Relaxed structures: amorphous SiO2/HfO2 with an oxide layer of 75% Mg and 25% Sm

Each slab has the added oxide between SiO2 below and HfO2 above. Learned potentials melted, quenched and relaxed it. DFT then relaxed only its middle, for up to 12 steps.

A slab (Hf24Mg6O105Si24Sm2), relaxed in r2SCAN:
161
Lattice="10.5 0 0 0 10.5 0 0 0 28" pbc="T T F"
O 8.038 7.598 5.115
O 9.515 9.741 5.138
O 1.297 8.131 5.201
O 1.614 5.299 5.318
O 1.598 0.231 5.365
O 8.597 4.931 5.501
O 2.584 2.646 5.614
O 6.602 9.758 5.594
Si 8.099 9.102 5.745
Si 0.568 9.525 5.698
Si 1.216 6.733 6.041
O 4.185 0.449 6.076
O 0.085 3.268 6.113
Si 1.607 3.85 6.122
Si 8.619 6.443 6.079
Si 2.69 1.112 6.197
O 10.165 6.702 6.481
Si 9.147 3.828 6.576
O 7.977 2.748 6.742
Si 5.559 10.349 6.734
O 0.426 9.484 7.324
O 2.138 6.81 7.376
O 8.351 9.051 7.357
O 6.371 1.012 7.481
O 7.773 6.522 7.452
O 2.039 4.202 7.641
O 2.243 1.185 7.767
O 9.152 0.88 7.942
Si 7.746 1.691 7.938
O 5.19 9.317 7.966
O 9.245 4.48 8.084
Si 9.56 9.828 8.112
Si 2.451 5.575 8.389
Si 8.066 5.465 8.632
O 4.051 5.562 8.634
O 6.657 4.666 8.711
Si 2.036 0.864 9.342
O 9.595 8.783 9.351
O 7.478 2.166 9.491
Si 5.235 4.83 9.506
Si 4.785 9.734 9.5
O 1.392 5.855 9.649
O 0.634 0.268 9.74
O 3.296 10.335 9.77
O 8.985 5.943 9.937
O 5.729 0.331 10.241
O 4.741 3.54 10.234
O 0.095 3.777 10.337
O 2.2 2.115 10.436
Si 10.491 5.39 10.402
O 5.653 6.05 10.5
O 7.369 8.151 10.558
O 4.825 8.519 10.628
O 8.327 0.072 10.665
Si 7.093 1.117 10.653
Si 8.733 8.979 10.656
Si 6.025 7.463 11.045
Si 1.035 2.919 11.338
Mg 0.008 0.268 11.575
Mg 3.783 3.329 11.863
O 9.697 8.953 11.901
O 0.015 5.759 11.999
O 6.951 1.544 12.214
O 0.023 2.054 12.262
O 1.911 3.716 12.435
Sm 3.826 10.264 12.535
O 6.313 7.088 12.609
O 4.956 4.594 13.028
O 1.427 10.242 12.983
O 4.218 1.788 13.057
O 3.999 7.177 13.372
Si 5.213 6.103 13.452
O 5.848 9.854 13.502
Si 6.84 0.64 13.596
Si 10.487 6.161 13.559
Mg 10.493 8.743 13.559
O 9.226 7.145 13.824
O 1.228 7.203 13.85
Mg 0.564 3.069 13.962
O 8.229 10.39 14.057
Mg 5.202 3.084 14.234
Sm 7.402 8.114 14.456
Si 1.673 10.461 14.61
O 0.086 5.027 14.722
O 6.564 1.739 14.813
O 3.012 9.528 14.76
O 6.047 6.182 14.858
O 1.689 1.558 14.97
Hf 2.883 7.318 15.008
O 0.326 9.708 15.228
O 9.776 2.47 15.467
Mg 8.491 1.061 15.583
O 3.484 5.561 15.568
O 5.451 3.715 16.233
O 9.566 7.458 16.618
Hf 0.647 1.916 16.737
Hf 5.261 5.696 16.736
O 4.217 7.645 16.739
O 6.874 7.798 16.663
O 6.998 0.151 16.796
O 1.566 7.385 16.774
O 4.447 0.357 16.93
O 1.31 3.843 16.91
Hf 0.189 5.679 16.857
O 1.708 0.123 17.079
Hf 5.688 1.932 17.099
Hf 0.164 9.081 17.266
Hf 5.439 9.147 17.341
O 9.622 0.608 17.351
O 9.162 5.409 17.984
O 3.962 2.37 18.247
Hf 8.079 7.086 18.231
O 3.832 5.505 18.28
Hf 2.812 7.354 18.439
Hf 8.042 0.136 18.536
Hf 3.006 0.472 18.48
Hf 2.608 3.917 18.467
O 6.437 5.908 18.481
O 9.13 8.92 18.613
O 6.741 1.845 18.766
O 1.445 2.054 18.833
O 1.342 5.666 18.792
O 3.93 9.11 18.754
O 1.351 8.871 18.902
O 6.618 9.133 18.935
O 2.539 0.306 20.523
O 7.789 0.306 20.527
O 2.536 3.806 20.525
O 7.788 3.805 20.529
O 2.539 7.306 20.521
O 7.79 7.304 20.527
O 0.01 0.306 20.715
O 5.261 0.306 20.719
O 0.009 3.807 20.72
O 5.259 3.804 20.719
O 0.01 7.306 20.718
O 5.263 7.305 20.718
Hf 1.125 2.057 21.006
Hf 6.376 2.056 21.011
Hf 1.124 5.557 21.005
Hf 6.375 5.554 21.009
Hf 1.126 9.056 21.004
Hf 6.377 9.055 21.009
Hf 3.789 0.304 22.109
Hf 9.042 0.304 22.11
Hf 3.788 3.803 22.11
Hf 9.039 3.805 22.113
Hf 3.789 7.304 22.106
Hf 9.04 7.305 22.111
O 2.494 2.057 22.481
O 4.936 2.055 22.536
O 7.745 2.058 22.486
O 10.187 2.054 22.533
O 2.493 5.56 22.48
O 4.934 5.553 22.531
O 7.743 5.557 22.485
O 10.186 5.556 22.534
O 2.494 9.059 22.479
O 4.936 9.054 22.532
O 7.745 9.058 22.484
O 10.187 9.056 22.532

A slab (Hf24Mg6O105Si24Sm2), relaxed in r2SCAN:
161
Lattice="10.5 0 0 0 10.5 0 0 0 29" pbc="T T F"
O 3.55 8.438 5.495
O 6.117 7.909 5.556
O 8.722 7.001 5.728
O 0.806 8.001 5.689
O 2.307 5.9 5.936
Si 2.321 7.546 6.117
O 5.354 0.035 6.154
O 6.654 5.325 6.197
Si 4.986 8.916 6.181
Si 7.18 6.887 6.287
O 6.625 2.439 6.559
Si 10.06 7.42 6.593
O 7.717 10.283 7.023
Si 6.469 0.862 7.079
O 0.992 3.598 7.13
Si 6.401 3.985 7.14
Si 1.484 5.181 7.184
O 0.138 6.085 7.354
O 9.618 8.591 7.645
O 4.889 4.062 7.709
O 2.421 7.739 7.732
O 7.299 7.582 7.773
O 4.834 8.659 7.788
Si 8.091 9.01 8.01
O 7.447 4.266 8.339
O 2.571 5.163 8.41
Si 1.266 2.675 8.465
O 0.709 1.144 8.577
Si 3.432 8.661 8.582
O 2.777 10.134 8.575
O 6.251 1.048 8.704
O 2.889 2.609 8.656
Si 3.678 4.028 8.776
O 0.054 3.438 9.391
Si 8.626 3.581 9.468
O 7.976 9.714 9.483
Si 1.582 0.211 9.562
O 8.384 1.971 9.622
Si 7.375 0.712 9.815
O 3.486 8.068 10.031
O 4.364 4.054 10.26
O 0.65 9.73 10.465
O 2.083 1.291 10.687
O 8.752 4.333 10.848
O 5.038 6.372 11.204
O 6.68 0.658 11.268
Si 4.272 7.762 11.386
Si 4.542 4.897 11.645
O 5.365 8.898 11.615
Sm 0.333 3.746 11.746
O 4.113 0.651 12.048
Si 0.163 10.032 12.035
O 2.97 5.035 12.118
Si 5.538 10.411 12.135
O 9.902 1.023 12.151
Si 2.584 1.131 12.238
O 0.62 6.023 12.153
O 3.009 7.654 12.434
O 9.84 8.826 12.639
Si 2.11 6.289 12.721
O 5.582 4.468 12.834
O 1.645 10.358 12.84
O 2.184 2.503 12.922
Mg 9.439 6.937 12.952
O 7.617 6.3 13.521
Si 9.52 1.603 13.718
O 5.973 10.298 13.686
O 10.294 3.025 13.82
O 7.951 1.766 14.007
Si 6.183 5.663 13.953
O 5.012 6.699 14.213
O 2.12 6.312 14.31
O 4.558 1.983 14.447
Mg 6.347 2.823 14.579
O 10.036 0.364 14.652
Mg 1.63 2.986 14.825
O 10.009 6.592 14.832
Mg 3.574 7.823 14.793
Si 4.91 0.489 14.854
O 3.749 9.858 14.961
Mg 1.516 10.138 14.99
Sm 7.974 10.005 15.139
O 6.628 4.722 15.29
Mg 8.198 6.328 15.525
Si 0.93 6.429 15.579
O 1.658 8.031 15.824
O 6.181 0.783 15.914
O 1.691 1.367 15.894
O 1.298 4.745 15.906
O 7.337 8.063 15.944
O 0.388 6.523 17.346
O 8.185 6.098 17.526
O 8.198 10.182 17.493
O 5.457 2.908 17.581
O 8.002 2.883 17.623
O 5.629 6.372 17.643
O 0.398 9.855 17.6
O 2.888 6.427 17.722
O 2.916 9.852 17.711
Hf 1.691 1.008 17.811
O 2.567 2.971 17.795
O 5.685 9.785 17.821
Hf 6.638 1.163 17.927
Hf 6.659 4.588 17.883
Hf 1.681 4.791 17.915
Hf 6.747 8.072 17.862
Hf 1.586 8.206 17.968
O 0 1.412 18.928
O 10.486 4.519 18.986
Hf 9.438 9.952 19.043
Hf 9.415 6.375 19.069
Hf 4.102 2.89 19.185
Hf 9.196 2.902 19.219
Hf 4.247 6.392 19.233
Hf 4.239 9.832 19.248
O 0.042 8.089 19.336
O 5.277 1.174 19.424
O 5.307 4.603 19.421
O 8.074 8.133 19.436
O 5.323 8.069 19.521
O 2.785 1.133 19.636
O 8.017 1.13 19.639
O 7.97 4.664 19.623
O 2.793 4.691 19.677
O 2.788 8.148 19.662
O 3.918 2.9 21.302
O 9.167 2.898 21.301
O 3.919 6.389 21.301
O 9.167 6.395 21.3
O 3.921 9.89 21.296
O 9.174 9.892 21.3
O 1.388 2.893 21.491
O 6.639 2.895 21.495
O 1.389 6.392 21.492
O 6.64 6.393 21.497
O 1.393 9.893 21.499
O 6.644 9.891 21.489
Hf 2.505 1.144 21.781
Hf 7.757 1.145 21.777
Hf 2.508 4.644 21.783
Hf 7.757 4.644 21.783
Hf 2.508 8.142 21.779
Hf 7.76 8.142 21.782
Hf 5.17 2.893 22.887
Hf 10.419 2.893 22.886
Hf 5.17 6.391 22.889
Hf 10.421 6.392 22.886
Hf 5.173 9.89 22.881
Hf 10.42 9.892 22.888
O 1.064 1.144 23.31
O 3.874 1.145 23.252
O 6.315 1.14 23.302
O 9.121 1.147 23.253
O 1.068 4.64 23.309
O 6.319 4.639 23.312
O 3.875 4.65 23.261
O 9.126 4.65 23.259
O 1.07 8.14 23.308
O 3.877 8.143 23.251
O 6.32 8.144 23.309
O 9.127 8.145 23.258

A slab (Hf24Mg6O105Si24Sm2), relaxed in r2SCAN:
161
Lattice="10.5 0 0 0 10.5 0 0 0 28" pbc="T T F"
O 10.174 3.996 5.015
O 0.719 6.55 5.083
O 10.313 9.225 5.175
O 7.575 3.194 5.317
O 9.475 1.37 5.406
O 2.319 4.42 5.393
O 6.128 1.006 5.493
Si 0.816 5 5.647
Si 9.132 2.937 5.723
O 4.923 3.544 5.667
Si 0.765 8.012 5.786
O 2.261 8.677 5.846
O 4.152 6.164 5.935
Si 6.217 2.586 5.994
Si 10.264 0.127 6.06
O 5.412 8.695 6.069
O 3.888 0.28 6.246
Si 3.755 4.588 6.166
O 1.303 0.606 6.276
Si 5.433 10.312 6.387
Si 2.505 10.096 6.649
Si 4.936 7.294 6.812
O 0.504 5.069 7.245
O 9.269 3.171 7.327
O 6.242 6.45 7.259
O 0.287 7.834 7.331
O 9.679 10.195 7.523
O 6.409 2.52 7.619
O 3.454 4.271 7.73
O 8.171 8.088 7.68
O 6.099 10.469 7.87
Si 9.75 4.507 8.113
O 4.032 7.667 8.116
Si 9.619 8.668 8.081
O 8.523 5.543 8.239
O 2.544 9.824 8.241
Si 7.463 6.754 8.252
Si 6.594 1.3 8.68
Si 3.329 8.707 9.154
O 8.081 1.168 9.281
Si 3.612 4.522 9.3
O 10.195 4.024 9.604
O 2.28 5.325 9.663
O 6.826 7.044 9.697
O 9.635 8.855 9.69
O 5.477 1.486 9.833
O 4.99 5.178 9.801
O 3.444 3.103 10.052
O 2.317 7.869 10.086
O 4.404 9.35 10.175
O 0.111 6.661 10.387
Mg 1.615 2.265 10.475
O 0.042 1.081 10.602
Si 1.708 6.46 10.629
Si 8.944 1.183 10.679
Si 5.836 6.226 10.692
Si 4.38 1.977 10.947
Si 9.976 8.018 11.034
Si 9.847 3.824 11.193
O 3.027 1.126 11.288
O 8.618 2.76 11.277
O 4.867 7.201 11.511
O 6.852 5.474 11.707
Si 4.582 8.822 11.729
O 8.14 0.377 11.807
O 8.54 7.579 11.801
O 0.743 3.404 11.893
O 9.423 5.106 12.092
O 0.368 8.73 12.135
O 5.226 2.466 12.18
O 1.902 6.045 12.167
Si 8.161 6.082 12.446
Mg 7.045 2.013 12.553
O 3.23 9.043 12.585
O 5.749 9.46 12.611
Mg 7.65 9.254 12.713
Sm 1.531 0.217 12.825
Mg 2.015 7.604 13.323
Hf 0.888 4.663 13.75
O 8.011 6.172 14
O 10.431 0.812 14.291
O 7.477 2.305 14.381
O 8.356 9.034 14.492
O 2.933 1.056 14.598
O 2.2 3.577 14.649
O 1.516 9.063 14.589
O 9.831 3.912 14.697
O 0.908 6.37 14.694
O 3.418 7.3 14.738
Sm 4.12 9.524 14.884
Hf 10.132 9.561 15.225
Mg 9.264 2.022 15.274
Si 2.808 2.359 15.539
O 6.235 4.63 15.647
Hf 8.222 4.896 15.56
O 5.801 8.075 15.6
Mg 4.931 6.303 15.689
O 5.903 0.429 15.904
Hf 6.28 2.508 15.962
O 4.291 2.844 16.109
Hf 7.133 9.359 16.124
Hf 1.929 7.507 16.15
O 9.009 0.109 16.574
O 8.195 3.016 16.782
O 0.141 8.414 16.812
O 2.993 9.133 16.901
O 8.695 6.075 16.955
O 2.214 2.218 17.06
O 3.25 6.217 17.086
O 7.632 8.629 17.845
O 5.957 2.548 18.113
Hf 3.855 2.652 18.245
O 6.008 6.294 18.287
Hf 9.471 9.686 18.45
O 0.846 10.216 18.641
Hf 7.962 6.559 18.71
Hf 7.855 2.747 18.841
Hf 4.169 6.266 18.808
Hf 2.687 9.803 18.798
O 3.757 0.941 19.205
O 8.822 1.042 19.221
O 3.812 4.346 19.258
O 8.564 4.55 19.257
O 9.334 7.885 19.4
O 3.64 8.084 19.358
O 2.412 2.755 20.972
O 7.662 2.758 20.976
O 2.403 6.241 20.974
O 7.653 6.242 20.976
O 2.41 9.745 20.973
O 7.662 9.745 20.974
O 10.186 2.747 21.166
O 4.937 2.751 21.169
O 4.929 6.25 21.175
O 10.18 6.244 21.171
O 4.932 9.746 21.17
O 10.186 9.742 21.163
Hf 3.821 1 21.458
Hf 9.073 0.994 21.456
Hf 3.816 4.498 21.461
Hf 9.063 4.494 21.462
Hf 3.816 7.997 21.462
Hf 9.068 7.993 21.459
Hf 1.153 2.747 22.554
Hf 6.404 2.75 22.559
Hf 1.148 6.242 22.558
Hf 6.4 6.247 22.562
Hf 1.152 9.742 22.554
Hf 6.402 9.747 22.556
O 2.444 0.998 22.923
O 7.695 0.999 22.923
O 2.44 4.496 22.932
O 7.69 4.498 22.937
O 2.44 7.995 22.929
O 7.692 7.995 22.927
O 0.005 0.992 22.981
O 5.256 0.998 22.984
O 5.249 4.498 22.99
O 10.498 4.494 22.988
O 0.001 7.995 22.986
O 5.251 8.002 22.992

A slab (Hf24Mg6O105Si24Sm2), relaxed in r2SCAN:
161
Lattice="10.5 0 0 0 10.5 0 0 0 29" pbc="T T F"
O 3.506 0.895 5.471
O 6.03 0.002 5.598
O 0.724 1.404 5.621
O 8.492 1.073 5.699
O 3.828 8.836 5.91
Si 4.524 10.298 6.134
Si 2.151 1.126 6.354
Si 7.138 0.727 6.544
Si 9.848 1.529 6.479
O 7.426 4.479 6.527
O 1.508 7.546 6.472
O 4.62 3.964 6.583
O 1.972 4.996 6.68
O 9.909 5.659 6.762
O 9.697 3.078 6.885
Si 2.565 8.672 6.954
O 6.497 2.115 7.115
Si 0.924 6.165 7.146
O 1.912 10.171 7.076
O 2.488 2.455 7.25
Si 6.124 3.7 7.186
Si 8.919 4.444 7.233
Si 3.104 3.962 7.251
O 7.571 10.186 7.728
O 4.598 0.019 7.772
O 9.974 0.565 7.792
O 3.237 8.404 8.429
Si 8.942 10.105 8.61
O 6.092 4.233 8.73
O 3.309 4.565 8.716
O 0.801 6.593 8.715
O 9.435 8.549 8.844
O 8.658 4.427 8.852
Si 4.135 9.627 9.057
Si 7.355 4.106 9.747
Si 10.452 7.61 9.685
O 5.38 9.041 9.931
O 3.043 10.477 9.928
O 8.709 0.243 10.076
O 7.458 2.579 10.263
Si 2.943 4.431 10.31
O 1.01 8.615 10.381
O 1.394 3.913 10.482
O 9.531 6.866 10.771
O 7.438 5.193 10.927
Si 8.471 1.552 10.989
O 3.068 5.902 11.02
Si 2.208 9.507 10.954
O 9.903 2.283 11.238
O 3.948 3.454 11.18
O 3.41 8.509 11.422
Si 5.032 8.667 11.486
Si 0.341 3.539 11.68
Si 8.686 5.859 11.741
O 9.872 4.76 12.146
O 5.249 7.172 12.127
O 1.768 10.271 12.26
O 7.796 1.065 12.376
Si 3.779 6.431 12.383
O 5.584 9.887 12.367
Si 4.571 3.523 12.723
O 6.114 3.383 12.941
O 1.167 3.173 13.002
Si 6.809 0.067 13.225
Mg 1.984 1.425 13.169
O 8.222 6.363 13.165
O 4.06 5.038 13.251
O 2.87 7.266 13.475
O 7.728 9.292 13.582
O 3.65 2.505 13.708
O 10.207 8.225 13.91
Mg 1.383 9.163 13.932
O 6.225 0.915 14.436
Mg 7.16 2.792 14.52
Mg 2.267 3.829 14.529
O 1.076 0.472 14.569
Si 8.876 8.812 14.593
Sm 9.917 5.981 14.71
O 1.748 5.596 15.102
Si 2.784 6.853 15.101
Mg 4.699 1.763 15.295
O 8.288 4.699 15.456
Sm 6.383 5.936 15.483
O 8.329 7.571 15.536
O 8.76 2.296 15.625
O 1.989 8.177 15.651
O 5.656 3.442 15.77
O 4.214 6.663 15.77
O 9.115 9.918 15.763
Hf 10.392 1.211 15.905
O 1.326 2.805 15.936
O 4.046 1.698 17.134
Hf 8.555 3.695 17.238
O 6.681 7.39 17.342
O 10.366 4.925 17.361
O 0.523 10.441 17.364
O 6.764 4.858 17.526
Hf 8.327 8.585 17.455
O 6.804 9.943 17.545
O 10.272 7.77 17.56
Hf 1.64 8.743 17.616
O 3.474 9.557 17.607
O 3.348 4.385 17.658
Hf 5.246 3.293 17.82
Hf 1.467 3.529 17.799
O 10.066 2.341 17.94
Mg 5.211 8.689 17.921
O 7.206 2.368 18.036
O 1.877 7.106 18.756
Hf 3.552 0.67 18.896
O 1.882 1.958 19.009
Hf 10.27 6.191 18.982
Hf 6.808 0.697 19.07
Hf 0.13 0.791 19.137
Hf 3.411 5.838 19.113
Hf 6.773 6.146 19.059
O 4.908 7.114 19.071
O 8.469 7.338 19.167
O 8.758 10.298 19.341
O 5.106 1.923 19.364
O 8.678 4.765 19.391
O 5.18 4.63 19.538
O 1.49 4.734 19.531
O 1.634 9.89 19.528
O 5.179 9.923 19.564
O 3.399 0.617 21.177
O 6.902 0.618 21.179
O 10.403 0.619 21.173
O 3.39 5.868 21.169
O 6.895 5.867 21.165
O 10.405 5.868 21.169
O 3.402 3.341 21.37
O 6.906 3.342 21.367
O 10.404 3.341 21.372
O 3.397 8.592 21.37
O 6.899 8.592 21.362
O 10.398 8.593 21.365
Hf 1.652 4.459 21.658
Hf 5.152 4.457 21.651
Hf 8.655 4.456 21.654
Hf 1.648 9.709 21.658
Hf 5.149 9.709 21.661
Hf 8.65 9.709 21.657
Hf 6.897 7.122 22.75
Hf 3.403 1.872 22.761
Hf 6.904 1.875 22.761
Hf 10.404 1.87 22.761
Hf 3.395 7.119 22.755
Hf 10.398 7.123 22.754
O 1.651 0.578 23.133
O 5.152 0.579 23.134
O 8.657 0.579 23.131
O 1.649 5.829 23.131
O 5.145 5.828 23.12
O 8.648 5.831 23.121
O 1.655 3.021 23.188
O 5.156 3.021 23.18
O 8.653 3.022 23.188
O 1.644 8.272 23.184
O 5.15 8.269 23.183
O 8.645 8.271 23.181

A slab (Hf24Mg6O105Si24Sm2), relaxed in r2SCAN:
161
Lattice="10.5 0 0 0 10.5 0 0 0 28" pbc="T T F"
O 4.682 3.587 5.109
O 3.889 1.062 5.193
O 7.399 4.626 5.221
O 5.248 6.187 5.186
O 4.439 8.883 5.283
O 2.062 2.992 5.546
O 0.279 1.008 5.625
Si 5.783 4.693 5.604
Si 3.622 2.554 5.832
O 9.86 3.636 5.797
O 8.658 9.953 5.882
O 9.553 6.292 5.955
Si 5.192 7.603 5.981
Si 4.602 10.347 5.99
Si 0.587 2.57 6.117
Si 8.778 4.847 6.121
O 6.201 0.14 6.158
O 6.732 8.081 6.258
O 0.325 8.695 6.392
Si 10.162 10.208 6.423
Si 7.301 9.563 6.66
Si 10.303 7.266 7.046
O 5.727 4.439 7.197
O 4.367 7.405 7.351
O 3.867 2.398 7.452
O 4.069 10.345 7.535
O 0.714 2.523 7.733
O 8.222 4.952 7.668
O 1.017 6.368 7.662
O 10.142 0.188 7.977
O 9.318 7.638 8.29
O 7.586 9.566 8.263
Si 6.739 4.906 8.354
Si 4.22 1.172 8.477
Si 10.347 1.604 8.744
O 8.905 2.329 8.82
Si 4.479 6.776 8.825
O 5.926 6.116 9.018
O 5.703 1.314 9.105
O 3.211 5.862 9.162
Si 1.645 6.43 9.17
Si 8.514 8.672 9.264
O 6.993 3.937 9.628
O 1.685 7.927 9.626
O 4.643 8.226 9.675
O 3.244 0.899 9.806
Si 8.218 3.007 10.112
O 0.785 5.398 10.084
O 7.429 7.851 10.138
O 0.343 1.224 10.237
Mg 2.793 9.269 10.217
O 9.301 9.591 10.341
Si 6.155 1.041 10.658
Si 5.996 8.372 10.666
O 7.543 1.796 10.976
O 9.364 3.75 10.967
O 6.198 9.954 10.963
Si 10.303 0.003 11.239
Si 0.098 4.771 11.385
Si 3.509 1.056 11.543
O 5.009 1.694 11.606
O 5.519 7.312 11.749
O 1.067 9.607 11.678
O 3.524 9.985 11.909
O 9.86 5.908 12.302
O 1.081 3.988 12.375
O 2.522 1.878 12.46
O 9.739 0.691 12.605
O 4.053 5.184 12.617
Si 4.527 6.65 12.842
Mg 2.955 3.718 13.119
Mg 0.172 2.413 13.206
O 3.315 7.693 13.248
O 7.652 8.657 13.437
Hf 2.078 9.225 13.392
Si 9.486 5.437 13.805
Mg 8.623 10.243 14.013
O 9.367 3.828 14.075
O 7.996 5.994 14.137
O 5.579 6.881 14.1
Si 7.171 7.402 14.266
O 0.434 8.898 14.582
O 3.101 10.342 14.693
O 0.085 5.93 14.902
O 7.659 1.076 15.115
O 0.886 2.292 15.068
O 3.598 3.218 15.056
Sm 4.612 8.522 15.434
Sm 7.526 3.378 15.497
Hf 2.494 1.485 15.772
O 7.031 7.801 15.817
O 2.595 7.546 15.882
Mg 0.275 4.113 15.979
Hf 0.483 7.558 16.051
O 6.047 4.923 16.369
O 5.697 2.25 16.644
Hf 4.468 3.703 16.77
O 8.805 4.802 16.776
O 1.588 0.204 17.043
Hf 7.05 0.699 17.032
O 1.756 5.1 16.978
O 5.425 9.932 16.958
O 8.873 10.172 17.036
Hf 7.311 6.346 17.311
O 4.942 7.232 17.303
O 9.259 7.457 17.271
Mg 10.277 0.982 17.494
O 2.95 2.542 17.543
O 8.138 2.321 17.657
Hf 3.012 6.683 17.732
O 0.194 2.87 17.782
O 1.237 7.849 17.953
Hf 1.773 3.869 18.63
Hf 8.949 3.91 18.629
Hf 8.796 8.969 18.622
O 7.094 7.824 18.708
Hf 5.296 8.892 18.708
Hf 2.003 9.566 18.709
O 3.564 4.985 18.799
O 7.399 5.162 19.009
O 7.134 10.32 19.02
O 3.461 8.035 19.101
O 0.058 10.26 19.135
O 3.752 10.461 19.138
O 0.132 5.002 19.186
O 1.899 3.908 20.765
O 5.398 3.907 20.764
O 8.893 3.909 20.767
O 1.909 9.158 20.761
O 5.41 9.157 20.765
O 8.905 9.16 20.762
O 1.902 1.187 20.954
O 5.403 1.186 20.962
O 8.902 1.19 20.958
O 1.903 6.436 20.959
O 5.405 6.437 20.961
O 8.904 6.437 20.96
Hf 0.152 0.074 21.24
Hf 3.652 0.073 21.244
Hf 7.153 0.073 21.248
Hf 0.152 5.323 21.247
Hf 3.653 5.324 21.245
Hf 7.152 5.322 21.249
Hf 1.899 2.659 22.348
Hf 5.399 2.661 22.35
Hf 1.906 7.911 22.346
Hf 8.906 7.91 22.348
Hf 8.899 2.659 22.351
Hf 5.407 7.91 22.351
O 0.145 3.955 22.721
O 3.648 3.958 22.722
O 7.143 3.955 22.725
O 0.155 9.206 22.714
O 3.657 9.209 22.722
O 7.158 9.206 22.724
O 0.151 1.512 22.771
O 3.647 1.515 22.77
O 7.151 1.512 22.776
O 0.156 6.764 22.775
O 3.655 6.767 22.77
O 7.157 6.763 22.776

A slab (Hf24Mg6O105Si24Sm2), relaxed in r2SCAN:
161
Lattice="10.5 0 0 0 10.5 0 0 0 28" pbc="T T F"
O 6.337 0.711 5.228
O 6.951 3.549 5.158
O 4.456 2.57 5.529
O 8.089 6.135 5.484
O 9.718 8.455 5.541
Si 6.037 2.273 5.67
O 7.079 8.586 5.71
O 1.895 8.942 5.692
O 0.237 0.528 5.835
Si 7.242 4.876 6.13
Si 8.378 7.651 6.076
Si 0.393 9.435 6.134
Si 6.135 9.835 6.149
O 2.039 2.406 6.165
O 3.613 6.975 6.22
O 4.548 9.423 6.2
O 5.799 5.492 6.524
Si 3.227 8.515 6.547
Si 0.662 1.818 6.741
O 9.952 2.892 6.656
Si 3.451 2.865 6.784
O 3.433 4.455 7.066
Si 4.321 5.8 7.09
O 6.229 2.314 7.267
O 8.01 4.345 7.475
O 6.647 10.227 7.647
O 8.595 7.397 7.663
O 0.296 9.447 7.747
Si 8.977 3.139 7.939
O 2.76 8.645 8.121
O 3.767 2.085 8.202
Si 6.831 1.205 8.268
O 0.946 1.65 8.352
O 8.358 1.677 8.37
O 4.397 6.359 8.587
Si 1.286 8.733 8.809
O 0.512 7.299 8.985
Si 9.338 7.44 9.102
O 9.9 3.556 9.198
Mg 10.119 0.172 9.398
O 6 1.474 9.6
Si 4.557 2.273 9.612
O 4.825 3.864 9.716
Si 0.63 2.619 9.756
O 8.861 8.981 9.766
Si 4.62 5.469 9.951
O 8.634 6.307 9.975
O 1.925 3.473 10.132
O 1.17 9.631 10.108
O 5.997 5.933 10.643
O 3.746 1.485 10.738
O 3.208 5.709 10.703
O 0.11 1.491 10.769
Si 7.501 6.232 11.181
Si 8.241 9.104 11.345
Si 2.423 4.435 11.397
O 7.42 7.791 11.66
O 7.338 10.384 11.697
Mg 1.056 0.105 12.011
O 0.993 4.745 12.098
Si 3.801 0.864 12.241
O 9.639 9.237 12.157
O 3.715 9.712 12.18
O 8.034 5.316 12.338
O 3.467 3.901 12.459
O 5.283 1.164 12.885
O 0.474 7.084 12.932
O 2.422 1.279 12.968
Si 6.531 0.13 13.143
Si 0.771 5.582 13.49
Si 10.193 8.382 13.463
Si 4.221 8.944 13.566
O 5.879 9.191 13.61
Mg 4.34 5.367 13.729
O 3.857 7.4 13.666
O 0.807 9.487 13.901
O 7.53 0.628 14.277
O 2.138 5.511 14.328
O 6.146 6.079 14.312
O 10.091 4.9 14.355
Hf 8.043 5.653 14.362
O 9.023 7.862 14.425
Sm 2.349 3.129 14.609
O 0.089 1.843 14.937
O 3.666 9.714 14.871
O 4.315 3.833 14.992
O 7.838 3.937 15.285
Hf 0.936 0.163 15.583
Mg 6.239 7.603 15.647
Sm 2.674 7.338 15.777
Mg 5.947 3.779 15.885
Hf 9.71 3.368 16.11
Mg 4.25 0.591 16.189
O 2.464 1.391 16.249
Hf 7.759 0.541 16.265
O 7.906 6.611 16.301
O 9.631 9.979 16.299
O 0.457 6.818 16.41
O 5.998 1.712 16.571
O 1.16 3.58 16.662
Hf 9.397 7.941 16.705
O 4.739 7.555 16.823
O 1.701 9.187 16.796
O 6.97 9.24 16.774
O 8.773 1.971 17.108
O 5.912 5.154 17.347
O 2.75 5.853 17.54
O 9.456 4.685 17.695
O 4.171 10.232 17.908
Hf 2.151 2.489 18.148
O 4.056 2.877 18.239
Hf 7.743 5.656 18.254
Hf 0.697 5.814 18.314
Hf 4.488 6.181 18.387
O 9.304 7.109 18.464
Hf 5.698 9.105 18.517
Hf 5.891 2.292 18.622
Hf 2.471 9.274 18.64
O 6.637 0.448 18.999
O 1.748 0.646 18.986
O 6.615 7.292 18.979
O 7.031 3.855 19.094
O 1.507 4.094 19.12
O 1.434 7.568 19.073
O 4.024 7.971 19.135
O 0.18 2.274 20.695
O 5.429 2.275 20.701
O 0.18 5.775 20.696
O 5.429 5.774 20.702
O 0.181 9.274 20.697
O 5.43 9.273 20.701
O 2.707 2.269 20.897
O 7.955 2.269 20.897
O 2.707 5.769 20.895
O 7.956 5.77 20.896
O 2.709 9.27 20.893
O 7.958 9.268 20.897
Hf 1.595 0.519 21.18
Hf 6.845 0.518 21.186
Hf 1.595 4.019 21.18
Hf 6.844 4.02 21.185
Hf 1.595 7.519 21.179
Hf 6.844 7.519 21.185
Hf 4.18 2.268 22.286
Hf 9.432 2.269 22.281
Hf 4.179 5.769 22.285
Hf 9.431 5.769 22.282
Hf 4.18 9.268 22.284
Hf 9.432 9.267 22.283
O 0.227 0.523 22.653
O 3.035 0.519 22.708
O 5.476 0.521 22.658
O 8.287 0.519 22.709
O 0.227 4.021 22.652
O 3.035 4.02 22.707
O 5.476 4.021 22.659
O 8.287 4.02 22.707
O 0.228 7.522 22.654
O 3.034 7.519 22.707
O 5.475 7.522 22.659
O 8.287 7.518 22.71
